Relaxed structures: Ca3Ir2B

Films of Ca3Ir2B were cut with (100) or (110) faces. Each has the bulk's composition, and bare surfaces. Indices refer to the conventional cell of the ordered crystal (C2/c). The in-plane lattice was held at the bulk's, and all atoms relaxed.

The (110) surface of Ca3Ir2B (C2/c), 12.2 Å film, relaxed in r2SCAN:
24
Lattice="6.9241 0.0106 0 -1.0814 6.1658 0 0 0 23.9821" pbc="T T F"
Ca 3.926 1.244 6.51
Ir 0.757 5.631 6.835
Ca 0.617 2.354 7.148
B 2.07 4.589 7.719
Ca 5.234 5.146 8.278
Ir 3.094 3.204 8.61
Ir 5.3 1.937 9.077
Ca 2.721 0.338 9.615
B 6.365 0.81 10.255
Ca 0.675 3.245 10.426
Ca 4.078 3.959 11.284
Ir -0.572 5.826 11.426
Ir 1.68 5.142 12.556
Ca 5.036 0.854 12.698
Ca 1.514 1.558 13.556
B 2.748 4.003 13.727
Ca -0.532 4.465 14.368
Ir 3.813 2.876 14.905
Ir 6.019 1.609 15.372
Ca 2.798 5.833 15.704
B 0.119 0.214 16.263
Ca 1.572 2.449 16.834
Ir 0.351 5.338 17.147
Ca 5.187 3.57 17.472

The (110) surface of Ca3Ir2B (C2/c), 12.2 Å film, relaxed in PBEsol:
24
Lattice="6.8767 0.0008 0 -1.0826 6.1184 0 0 0 23.9821" pbc="T T F"
Ca 3.89 1.247 6.554
Ir 0.718 5.626 6.88
Ca 0.598 2.361 7.186
B 2.049 4.581 7.735
Ca 5.176 5.108 8.311
Ir 3.047 3.181 8.633
Ir 5.254 1.932 9.091
Ca 2.693 0.338 9.633
B 6.312 0.796 10.264
Ca 0.658 3.224 10.444
Ca 4.039 3.916 11.286
Ir -0.585 5.772 11.436
Ir 1.67 5.108 12.546
Ca 5.005 0.847 12.697
Ca 1.51 1.538 13.538
B 2.732 3.967 13.718
Ca -0.526 4.424 14.349
Ir 3.79 2.831 14.891
Ir 5.997 1.581 15.349
Ca 2.786 5.773 15.671
B 0.118 0.18 16.247
Ca 1.569 2.401 16.796
Ir 0.366 5.254 17.102
Ca 5.154 3.516 17.429
